Relaxed surfaces of Ag5InSn (C2/c)

Miller indices refer to the conventional cell with roughly a = 12.5 Å, b = 8.2 Å, c = 5.5 Å, beta = 98.7°. A slab's termination, or an adsorbate's site, needn't be the most stable one. Unless it was free, the lattice is the bulk crystal's, which may come from another functional.

A (101) slab (50 Ag, 10 In and 10 Sn atoms), relaxed in r2SCAN:
70
Lattice="8.0507 0 0 0 14.2763 0 0 0 24.1014" pbc="T T F"
Sn 2.246 0.977 7.158
In 1.805 4.889 7.194
Sn 1.78 8.115 7.158
In 2.221 12.027 7.194
Ag 4.416 3.729 7.337
Ag 7.66 10.867 7.337
Ag 7.808 2.385 7.447
Ag 4.356 6.611 7.394
Ag 4.268 9.523 7.447
Ag 7.721 13.749 7.394
Ag 5.091 0.946 7.532
Ag 6.985 8.084 7.532
Ag 6.966 5.143 7.685
Ag 5.11 12.281 7.685
Ag 3.38 2.221 9.595
In 6.075 3.132 9.597
Ag 0.722 6.507 9.557
Ag 0.645 9.359 9.595
In 6.001 10.27 9.597
Ag 3.303 13.645 9.557
Ag 3.517 5.082 9.744
Ag 0.509 12.22 9.744
Ag 0.84 0.794 9.839
Ag 0.889 3.663 9.777
Sn 5.875 6.936 9.843
Ag 3.185 7.932 9.839
Ag 3.136 10.801 9.777
Sn 6.201 14.074 9.843
Ag 7.246 5.009 11.645
Ag 4.83 12.147 11.645
Ag 4.56 3.608 12.047
Ag 7.516 10.746 12.047
Ag 4.56 0.739 12.054
In 2.03 2.174 12.051
Ag 7.268 2.174 12.051
Sn 2.013 5.743 12.051
Ag 7.516 7.878 12.054
In 1.995 9.312 12.051
Ag 4.808 9.312 12.051
Sn 2.013 12.881 12.051
Ag 4.83 6.477 12.456
Ag 7.246 13.615 12.456
Ag 0.889 0.684 14.324
Ag 0.84 3.554 14.262
Sn 6.201 4.55 14.259
Ag 3.136 7.822 14.324
Ag 3.185 10.692 14.262
Sn 5.875 11.688 14.259
Ag 0.509 6.404 14.358
Ag 3.517 13.542 14.358
In 6.075 1.216 14.504
Ag 3.38 2.127 14.507
Ag 3.303 4.979 14.545
In 6.001 8.354 14.504
Ag 0.645 9.265 14.507
Ag 0.722 12.117 14.545
Ag 5.11 6.342 16.416
Ag 6.966 13.48 16.416
Ag 5.091 3.401 16.57
Ag 6.985 10.54 16.57
Ag 7.808 1.962 16.654
Ag 7.721 4.874 16.708
Ag 4.268 9.1 16.654
Ag 4.356 12.012 16.708
Ag 4.416 0.618 16.764
Ag 7.66 7.756 16.764
Sn 2.246 3.371 16.944
In 2.221 6.597 16.907
Sn 1.78 10.509 16.944
In 1.805 13.735 16.907

A (31-1) slab (40 Ag, 8 In and 8 Sn atoms), relaxed in r2SCAN with the first 22 atoms held:
56
Lattice="8.5901 0 0 -0.9005 9.6928 0 0 0 27.0658" pbc="T T F"
Ag 5.94 0.776 11.446
Ag 4.334 3.455 11.62
In 3.118 0.898 11.936
Sn 7.167 3.356 11.918
In 2.626 5.815 11.9
Sn 6.717 8.203 11.918
Ag 1.41 3.258 12.215
Ag -0.196 5.937 12.39
Ag 5.312 5.902 12.844
Ag 3.551 8.352 13.077
Ag 0.541 8.789 13.406
Ag 8.076 1.28 13.66
Ag 5.065 1.718 13.988
Ag 3.304 4.168 14.222
Ag 0.222 4.133 14.676
Ag 7.206 6.811 14.85
Sn 1.899 1.867 15.148
Sn 1.449 6.713 15.148
In 5.498 9.171 15.13
In 5.99 4.255 15.166
Ag 4.282 6.615 15.445
Ag 2.676 9.293 15.62
Ag 1.33 4.353 7.503
Ag 6.976 4.523 7.813
Ag 5.203 7.03 7.973
Sn 4.04 4.536 8.257
In 8.354 2.173 8.37
In -0.587 7.132 8.402
Sn 3.479 9.49 8.353
Ag 2.303 6.85 8.489
Ag 0.679 9.619 8.536
Ag 6.285 9.417 9.016
Ag 5.529 2.295 9.075
Ag 2.518 2.47 9.516
Ag 0.464 4.865 9.989
Ag 6.119 5.481 10.26
Ag 4.238 7.732 10.501
Ag 1.208 8.013 10.805
Ag 0.408 0.88 10.964
Ag -0.382 9.189 16.102
Ag 7.408 2.056 16.261
Ag 4.378 2.337 16.565
Ag 2.497 4.588 16.806
Ag -0.438 5.205 17.076
Ag 6.098 7.599 17.55
Ag 2.332 0.652 18.05
Ag 3.087 7.775 17.991
Ag 7.938 0.45 18.53
Ag 6.313 3.219 18.577
Sn 5.137 0.58 18.713
In 0.613 2.938 18.664
In 0.262 7.897 18.696
Sn 4.577 5.534 18.809
Ag 3.414 3.039 19.093
Ag 1.64 5.546 19.252
Ag 7.286 5.716 19.563

A (131) slab (50 Ag, 10 In and 10 Sn atoms), relaxed in r2SCAN with the first 14 atoms held:
70
Lattice="8.5901 0 0 3.7988 13.4483 0 0 0 24.0698" pbc="T T F"
Ag 7.586 0.422 11.895
Ag 3.629 3.552 11.856
Ag 2.877 6.299 11.885
Ag 3.825 11.172 11.858
Sn 9.053 4.707 12.035
In 7.835 8.061 11.996
Ag 5.012 8.566 12.015
Sn 6.658 11.431 12.035
Ag 4.504 0.848 12.055
In 1.682 1.352 12.074
Ag 6.64 3.115 12.185
Ag 5.887 5.862 12.214
Ag 10.521 8.992 12.175
Ag 9.491 11.689 12.212
Sn 6.259 12.158 7.105
In 1.448 1.762 7.164
Sn 8.677 6.188 7.212
In 7.53 9.147 7.155
Ag 4.792 8.55 7.328
Ag 4.401 0.803 7.419
Ag 7.685 3.428 7.425
Ag 5.854 5.839 7.36
Ag 9.19 11.555 7.387
Ag 10.323 8.944 7.468
Ag 3.855 3.619 7.565
Ag 2.955 6.37 7.576
Ag 3.605 11.204 7.555
Ag 7.412 0.544 7.673
Ag 1.689 4.459 9.296
Sn 5.782 2.225 9.504
Ag 6.524 7.651 9.54
Ag 5.74 10.379 9.5
Ag 2.926 1.853 9.655
Sn 3.368 8.717 9.744
In 10.658 12.1 9.713
Ag 7.722 12.59 9.71
Ag 4.824 13.06 9.697
Ag 7.387 4.972 9.785
In 4.489 5.341 9.761
Ag 9.475 7.146 9.849
Ag 8.604 2.282 9.944
Ag 8.663 9.889 9.909
Ag 9.503 7.132 14.126
Ag 8.632 2.268 14.22
Ag 4.652 12.973 14.161
Sn 6.149 0.697 14.326
In 5.028 4.073 14.308
Ag 2.129 4.442 14.285
Ag 6.591 7.561 14.415
Ag 8.492 9.802 14.373
Ag 5.594 10.272 14.36
In 11.248 10.762 14.357
Ag 2.993 1.762 14.53
Sn 3.735 7.189 14.566
Ag 7.576 12.483 14.569
Ag 7.828 4.955 14.774
Ag 10.695 8.869 16.397
Ag 6.562 3.044 16.494
Ag 5.662 5.794 16.505
Ag 9.711 11.658 16.515
Ag 7.784 0.469 16.602
Ag 1.832 5.985 16.645
Ag 4.725 0.864 16.741
Ag 3.663 3.574 16.71
Ag 5.116 8.61 16.651
Ag 4.126 11.307 16.683
In 1.987 0.267 16.915
Sn 9.43 3.225 16.857
In 8.069 7.652 16.906
Sn 7.056 10.704 16.965

A (110) slab (20 Ag, 4 In and 4 Sn atoms), relaxed in r2SCAN with the first 10 atoms held:
28
Lattice="5.4724 0 0 0.9641 7.3119 0 0 0 27.7751" pbc="T T F"
Ag 4.821 1.316 11.509
Ag 2.084 0.778 12.324
Ag 0.714 3.553 12.675
In 5.068 6.179 12.944
Ag 3.45 2.731 13.921
Ag 2.332 5.579 13.854
Sn 0.482 1.44 14.587
Ag 2.987 0.149 15.252
Ag 5.068 4.613 15.319
In 2.332 4.012 16.23
Ag 3.416 6.614 7.62
Sn 6.161 6.143 7.895
Ag 2.621 4.06 8.622
Ag 4.062 1.503 8.689
In 1.345 1.36 9.36
Ag 5.439 3.871 9.551
Ag 4.282 6.441 10.248
Ag 1.558 6.006 10.879
Sn 3.249 3.711 11.332
Ag 1.065 6.65 16.426
Ag 4.348 2.119 16.872
Ag 1.587 1.565 17.426
Ag 5.872 4.24 18.226
Sn 4.443 6.758 18.474
Ag 3.17 4.086 18.965
Ag 1.729 6.657 19.211
In 5.045 2.002 19.873
Ag 2.311 1.652 20.107

A (11-1) slab (30 Ag, 6 In and 6 Sn atoms), relaxed in r2SCAN with the first 16 atoms held:
42
Lattice="7.3752 0 0 2.2659 8.2859 0 0 0 27.5535" pbc="T T F"
In 0.586 1.073 11.601
In 5.358 5.273 11.552
Ag 9.103 6.741 11.916
Ag 7.879 3.881 12.075
Ag 3.044 2.14 12.621
Ag 4.405 7.552 13.156
Ag 6.988 6.088 13.741
Sn 5.169 0.617 13.777
Ag 5.616 3.432 13.812
Sn 2.615 4.76 13.777
Ag 0.824 1.967 14.397
Ag 2.185 7.38 14.932
Ag 4.725 5.639 15.479
Ag 3.501 2.779 15.637
In 2.377 0.16 15.953
In 7.246 4.247 16.002
In 3.295 6.23 7.645
Ag 2.546 3.472 7.997
Ag 1.815 0.705 8.169
Sn 4.525 1.596 8.469
Ag 6.156 7.104 8.473
Ag 5.215 4.41 8.783
Ag 7.404 2.57 9.097
Sn 8.086 5.286 9.208
Ag 8.825 8.1 9.246
Ag 3.938 7.156 10.263
Ag 2.941 4.204 10.689
Ag 5.399 2.438 11.09
Ag 6.499 8.127 11.178
Ag 6.105 1.393 16.375
Ag 7.205 7.081 16.463
Ag 2.288 5.315 16.864
Ag 1.291 2.363 17.29
Ag 3.779 1.419 18.308
Sn 4.518 4.234 18.346
Ag 5.2 6.949 18.457
Ag 7.389 5.109 18.771
Ag 6.448 2.415 19.081
Sn 8.08 7.924 19.085
Ag 1.148 0.529 19.384
Ag 2.684 6.048 19.557
In 1.934 3.29 19.908

A (310) slab (30 Ag, 6 In and 6 Sn atoms), relaxed in r2SCAN with the first 17 atoms held:
42
Lattice="5.4724 0 0 0.9641 13.5311 0 0 0 25.0063" pbc="T T F"
Ag 4.759 4.821 10.543
Ag 3.856 1.84 10.832
In 4.104 12.534 10.861
Ag 1.12 0.968 11.272
Ag 1.368 11.56 11.353
Sn 2.254 4.012 11.749
Ag 4.104 9.995 12.145
Ag 3.388 7.055 12.226
In 1.368 9.021 12.637
Ag 0.652 6.183 12.666
Ag 5.222 3.202 12.956
Ag 2.987 12.499 13.501
Sn 4.99 0.419 13.565
Ag 2.486 1.871 13.629
Ag 5.723 11.167 14.174
In 4.104 5.349 14.493
Ag 4.821 8.186 14.464
In 3.355 6.104 7.259
Ag 3.775 8.855 7.55
Ag 1.084 7.974 7.694
Ag 0.481 5.186 7.827
Sn 2.655 11.432 8.105
Ag 2.396 0.742 8.621
Ag 2.901 3.638 8.638
In 0.187 2.568 8.663
Ag 6.132 13.317 9.034
Ag 5.435 10.546 9.063
Ag 2.029 6.214 9.939
Sn 4.982 7.744 10.041
Ag 2.369 9.171 10.004
Ag 1.493 4.352 14.784
Ag 2.028 7.304 14.9
Ag 3.301 0.091 15.895
Ag 3.646 2.87 16.043
Sn 3.761 10.816 16.127
Ag 1.562 12.59 16.175
In 0.877 1.83 16.327
Ag 1.087 9.659 16.377
Ag 2.871 5.484 17.077
Ag 3.531 8.232 17.123
Ag 5.583 4.491 17.172
Sn 0.606 7.161 17.541

A (20-1) slab (30 Ag, 6 In and 6 Sn atoms), relaxed in r2SCAN with the first 16 atoms held:
42
Lattice="8.0507 0 0 -4.0253 7.5886 0 0 0 27.2174" pbc="T T F"
Ag -0.746 7.48 11.213
Ag 0.488 4.647 11.602
Sn 2.013 7.045 11.822
Ag -0.488 1.855 12.043
Ag -3.279 6.611 12.431
In -2.057 4.064 12.923
Ag 3.148 4.064 12.923
Ag 4.771 1.517 13.414
Ag -0.488 6.273 13.803
Sn 2.013 1.082 14.023
Ag 0.488 3.481 14.244
Ag 7.305 0.648 14.632
In 2.057 5.69 15.124
Ag 4.903 5.69 15.124
Ag 3.279 3.143 15.615
Ag 4.514 0.31 16.004
Ag 0.756 1.213 7.439
Sn 2.093 3.65 7.775
Ag 3.558 6.128 7.781
Ag 4.861 3.47 8.165
In 6.13 0.902 8.272
Ag 3.36 0.98 8.556
Sn -1.817 5.85 8.729
Ag 0.945 5.981 9.06
Ag -0.5 3.25 9.293
Ag 0.532 0.198 9.976
Ag 3.597 4.971 10.351
Ag 5.03 2.324 10.714
In 2.077 2.483 10.758
Sn 6.042 2.755 16.14
Ag -0.515 5.189 16.402
Ag 0.805 2.289 16.739
Ag 3.296 7.333 17.151
Ag 4.433 4.347 17.946
Ag 3.222 1.671 18.201
In -2.142 6.754 18.243
Ag 0.646 6.621 18.589
Ag -0.938 3.982 18.892
Sn 1.836 4.052 19.034
In 5.786 1.53 19.331
Ag 0.525 1.435 19.37
Ag 3.289 6.425 19.665

A (22-1) slab (40 Ag, 8 In and 8 Sn atoms), relaxed in r2SCAN with the first 21 atoms held:
56
Lattice="7.3752 0 0 1.5505 12.275 0 0 0 26.2969" pbc="T T F"
Ag 6.332 1.043 11.204
Ag 1.728 7.992 11.218
In 5.358 6.491 11.404
Ag 5.441 3.701 11.968
Ag 4.405 9.194 12.084
Sn 7.435 10.677 12.18
Ag 3.09 12.161 12.275
Ag 7.879 5.379 12.391
In 0.586 2.589 12.955
Ag 4.216 1.088 13.141
Ag 6.988 8.037 13.156
Ag 3.044 3.95 13.525
Sn 2.615 6.81 13.665
Ag 2.185 9.67 13.805
Ag 6.838 0.257 14.189
Ag 5.616 5.583 14.174
In 4.643 11.031 14.375
Ag 4.725 8.241 14.939
Ag 2.139 1.459 15.055
Sn 5.169 2.942 15.15
Ag 0.824 4.426 15.246
Ag 7.276 4.068 7.65
Sn 5.733 9.617 7.684
Ag 3.497 0.135 8.04
Ag 2.624 3.029 8.152
Sn 1.959 5.86 8.184
In 5.645 1.892 8.426
Ag 1.234 8.623 8.426
Ag 6.557 6.727 8.465
Ag 7.706 11.328 9.002
Ag 4.891 4.584 9.085
Ag 3.921 7.691 9.239
Ag 1.011 0.895 9.264
In 3.081 10.415 9.509
Ag 0.448 3.546 10.258
Ag 6.486 8.892 10.287
Ag 5.333 11.689 10.701
Sn 3.181 2.314 10.81
Ag 2.823 5.288 10.85
Ag 7.183 10.011 15.268
In 7.178 7.121 15.912
Ag 4.674 0.303 16.02
Ag 3.544 5.554 16.023
Ag 2.352 8.395 16.561
Ag 7.155 1.665 16.825
Ag 4.618 10.142 17.147
Sn 1.707 11.128 17.18
Ag 6.308 4.578 17.337
Ag 2.351 0.527 17.759
Ag 1.403 6.038 17.847
In 1.777 3.257 17.931
Ag 4.562 2.312 18.036
Sn 4.826 7.424 18.044
Ag 7.203 9.054 18.017
Ag 3.867 4.926 18.726
In 6.497 11.756 18.756

A (021) slab (40 Ag, 8 In and 8 Sn atoms), relaxed in r2SCAN with the first 21 atoms held:
56
Lattice="8.5901 0 0 0.9267 9.6971 0 0 0 27.2104" pbc="T T F"
Ag 5.64 6.994 11.322
In 8.327 7.941 11.271
Ag 2.559 7.447 11.374
Ag 6.671 4.367 11.933
Sn 0.914 4.66 12.043
Ag 3.747 4.954 12.152
Ag 7.858 1.874 12.711
In 2.091 1.38 12.814
Ag 4.777 2.326 12.764
Ag 6.65 9.34 13.129
Ag 1.07 8.994 13.553
Sn 4.236 7.83 13.657
Ag 7.402 6.666 13.761
Ag 1.822 6.32 14.185
In 5.455 4.583 14.5
Ag 2.768 3.637 14.55
Ag 8.277 4.089 14.603
Ag 3.798 1.009 15.162
Sn 6.632 1.302 15.271
Ag 0.875 1.596 15.381
Ag 5.913 8.213 15.94
Sn 0.427 3.847 7.32
Ag 3.337 3.451 7.708
In 1.707 1.094 7.834
Ag 6.304 3.256 8.065
Ag 7.575 0.735 8.2
Ag 4.501 0.967 8.213
Sn 3.83 8.07 8.613
Ag 0.987 7.865 8.729
Ag 6.707 8.297 8.95
In 4.815 5.191 9.346
Ag 1.934 5.279 9.394
Ag 7.67 5.663 9.383
Ag 8.535 2.959 10.023
Ag 2.886 2.682 10.408
Sn 6.109 1.418 10.498
Ag 0.777 0.322 10.568
Ag 4.585 9.626 10.957
Ag 2.867 8.693 15.942
In 8.72 7.884 16.028
Ag 3.955 6.057 16.359
Sn 1.329 4.866 16.755
Ag 6.823 5.61 16.793
Ag 4.754 3.244 16.901
Ag 7.677 2.909 17.485
Ag 1.947 2.404 17.846
Ag 0.054 0.234 17.882
Ag 5.76 0.637 17.854
Ag 1.964 7.287 18.359
In 3.872 9.608 18.471
Ag 7.687 7.82 18.625
Ag 3.22 4.788 18.937
Sn 5.014 6.998 18.924
Ag 8.638 5.184 19.153
Ag 4.182 2.214 19.505
In 6.084 4.223 19.61

A (201) slab (30 Ag, 6 In and 6 Sn atoms), relaxed in r2SCAN with the first 16 atoms held:
42
Lattice="8.0507 0 0 -4.0253 8.8707 0 0 0 25.5297" pbc="T T F"
Ag 3.537 3.304 10.798
Ag 0.746 4.707 10.966
Sn -2.013 5.365 11.323
Ag 3.279 6.022 11.68
Ag 0.488 7.425 11.847
In -2.057 8.807 12.264
Ag 3.148 8.807 12.264
Ag 4.514 1.319 12.681
Ag -0.746 2.722 12.849
Sn 2.013 3.379 13.206
Ag 4.771 4.037 13.563
Ag -0.488 5.44 13.73
In 2.057 6.822 14.147
Ag 4.903 6.822 14.147
Ag -0.488 8.204 14.564
Ag 0.746 0.736 14.731
Sn 2.056 0.986 7.457
Ag 0.706 8.691 7.747
Ag 7.34 1.012 8.027
Ag 4.554 2.57 8.104
In 1.962 3.873 8.292
Ag -0.929 3.809 8.742
Ag 4.63 5.277 8.848
Sn 2.223 6.808 9.093
Ag -0.689 6.643 9.151
Ag -3.222 8.009 9.658
Ag 3.348 0.574 10.011
In 6.011 1.734 10.373
Ag 0.839 1.928 10.415
Sn 6.075 1.59 15.079
Ag 3.237 2.029 15.38
Ag 0.519 3.474 15.556
Ag 3.181 4.831 16.016
Ag 0.655 6.23 16.495
In -2.186 5.72 16.573
Ag 3.353 7.625 16.569
Ag 4.854 0.118 17.13
Sn -2.004 8.742 17.25
Ag 5.026 3.044 17.42
Ag -0.47 1.397 17.492
In 2.152 2.883 18.046
Ag -0.448 4.112 18.071

A (001) slab (20 Ag, 4 In and 4 Sn atoms), relaxed in r2SCAN with the first 11 atoms held:
28
Lattice="7.3752 0 0 -2.9812 6.7458 0 0 0 24.489" pbc="T T F"
Ag 2.612 2.055 10.415
In 4.165 4.44 10.415
Ag -0.689 5.836 10.926
Ag 4.833 0.766 11.648
Sn -0.418 2.674 11.766
Ag 1.707 4.582 11.884
Ag 4.248 6.258 12.605
In 2.375 0.908 13.117
Ag 3.928 3.293 13.117
Ag -0.865 4.784 13.629
Ag 6.005 1.783 14.351
In 1.028 1.526 7.518
Ag 3.168 6.395 7.772
Ag 3.104 3.531 7.942
Ag -1.744 5.171 8.167
Sn 3.542 0.059 8.462
Ag 5.483 2.287 8.908
Ag 0.592 3.874 9.2
Ag 0.064 0.587 10.043
Ag 1.207 3.055 14.421
Sn 2.062 5.87 14.391
Ag -2.195 6.742 15.393
Ag 3.295 1.593 15.809
In 5.229 3.808 16.246
Ag 0.115 5.44 16.377
Ag 5.712 0.379 16.836
Ag 2.571 4.195 16.78
Sn 0.453 2.321 17.136

A (010) slab (30 Ag, 6 In and 6 Sn atoms), relaxed in r2SCAN with the first 18 atoms held:
42
Lattice="5.4724 0 0 1.9282 12.2084 0 0 0 26.476" pbc="T T F"
Sn 0.482 3.052 11.225
In 2.332 6.104 11.181
Sn 4.182 9.156 11.225
In 4.104 0 11.27
Ag 1.368 0 12.361
Ag 2.987 2.34 12.492
Ag 1.678 9.868 12.492
Ag 4.352 4.85 12.75
Ag 5.785 7.358 12.75
Ag 1.616 4.85 13.726
Ag 3.048 7.358 13.726
Ag 5.723 2.34 13.984
Ag 4.414 9.868 13.984
Ag 4.104 0 14.115
In 1.368 0 15.206
Sn 3.218 3.052 15.251
In 5.068 6.104 15.295
Sn 1.446 9.156 15.251
Sn 3.23 2.896 7.126
In 4.386 5.596 7.46
Ag 0.69 3.48 8.35
Ag 1.754 6.07 8.306
Ag 4.743 1.063 8.707
Ag 3.767 8.112 8.662
Ag 5.227 10.773 8.927
Ag 2.013 1.156 9.56
Ag 2.515 10.874 9.654
Ag 6.596 8.396 9.817
Ag 3.365 3.701 9.913
Ag 5.095 5.978 10.242
Ag 2.359 5.978 16.234
Ag 0.629 3.701 16.563
Ag 3.86 8.396 16.659
Ag 5.251 10.874 16.822
Ag 4.749 1.156 16.916
Ag 2.491 10.773 17.549
Ag 2.006 1.063 17.769
Ag 6.503 8.112 17.814
Ag 3.427 3.48 18.126
Ag 4.491 6.07 18.17
In 1.649 5.596 19.016
Sn 0.493 2.896 19.35
